Relaxed surfaces of HfTeOs (F-43m)

Miller indices refer to the conventional cell with roughly a = 6.3 Å. A slab's termination, or an adsorbate's site, needn't be the most stable one. Unless it was free, the lattice is the bulk crystal's, which may come from another functional.

A (111) slab (4 Hf, 4 Os and 4 Te atoms), relaxed in r2SCAN+rVV10 with the first 6 atoms held:
12
Lattice="4.4399 0 0 -2.2199 3.8451 0 0 0 27.6881" pbc="T T F"
Te 2.22 1.282 11.125
Os 0 0 12.031
Hf 0 2.563 12.938
Te 0 0 14.75
Os 0 2.563 15.657
Hf 2.22 1.282 16.563
Te 0 2.563 7.609
Os 2.22 1.282 8.458
Hf 0 0 9.306
Te 0 2.563 18.383
Os 2.22 1.282 19.255
Hf 0 0 20.163

A (110) slab (7 Hf, 7 Os and 7 Te atoms), relaxed in r2SCAN+rVV10:
21
Lattice="4.4399 0 0 0 6.279 0 0 0 28.3197" pbc="T T F"
Te 0 3.261 7.305
Hf 0 0.035 7.588
Os 2.22 1.531 7.686
Hf 2.22 3.096 9.678
Os 0 4.739 9.733
Te 2.22 6.233 9.746
Os 2.22 1.556 11.943
Te 0 3.126 11.939
Hf 0 6.269 11.941
Hf 2.22 3.129 14.16
Os 0 4.696 14.16
Te 2.22 6.263 14.16
Os 2.22 1.556 16.377
Te 0 3.126 16.381
Hf 0 6.269 16.379
Hf 2.22 3.096 18.641
Os 0 4.739 18.587
Te 2.22 6.233 18.573
Os 2.22 1.531 20.634
Hf 0 0.035 20.732
Te 0 3.261 21.015

A (331) slab (10 Hf, 10 Os and 10 Te atoms), relaxed in r2SCAN+rVV10 with the first 12 atoms held:
30
Lattice="4.4399 0 0 2.2199 9.6765 0 0 0 28.6847" pbc="T T F"
Te 4.44 4.074 11.821
Os 2.22 2.546 12.182
Hf 4.44 1.019 12.542
Te 2.22 7.639 13.262
Os 4.44 6.111 13.622
Hf 2.22 4.584 13.982
Te 2.22 1.528 14.702
Os 0 0 15.063
Hf 4.44 8.149 15.423
Te 4.44 5.093 16.143
Os 2.22 3.565 16.503
Hf 4.44 2.037 16.863
Te 4.44 2.952 7.516
Os 2.22 1.482 8.066
Hf 2.22 9.631 8.294
Te 2.22 6.619 8.857
Os 4.44 5.054 9.334
Hf 2.22 3.54 9.643
Te 2.22 0.464 10.442
Os 2.22 8.673 10.744
Hf 4.44 7.082 11.063
Te 2.22 8.626 17.589
Os 4.44 7.171 17.943
Hf 2.22 5.58 18.347
Te 2.22 2.487 18.987
Os 4.44 1 19.344
Hf 4.44 9.148 19.787
Os 2.22 4.477 20.63
Te 4.44 6.235 20.631
Hf 4.44 3.039 21.049

A (100) slab (10 Hf, 10 Os and 10 Te atoms), relaxed in r2SCAN+rVV10:
30
Lattice="6.279 0 0 0 6.279 0 0 0 30.6974" pbc="T T F"
Os 1.57 4.709 7.875
Te 3.266 0.126 8.935
Te 6.153 3.013 8.935
Hf 3.067 3.212 9.137
Hf 0.072 6.206 9.137
Os 1.57 1.57 10.666
Os 4.709 4.709 10.666
Hf 3.14 0 12.179
Te 6.272 0.007 12.231
Hf 0 3.139 12.179
Te 3.146 3.132 12.231
Os 4.709 1.57 13.779
Os 1.57 4.709 13.773
Hf 0.002 0 15.349
Te 3.139 0 15.349
Te 0 3.139 15.349
Hf 3.137 3.139 15.349
Os 1.57 1.57 16.925
Os 4.709 4.709 16.919
Hf 3.14 0 18.519
Hf 0 3.14 18.519
Te 3.146 3.146 18.466
Te 6.272 6.272 18.466
Os 4.709 1.57 20.031
Os 1.57 4.709 20.032
Hf 0.072 0.072 21.56
Hf 3.067 3.067 21.56
Te 6.153 3.266 21.762
Te 3.266 6.152 21.762
Os 1.57 1.57 22.823
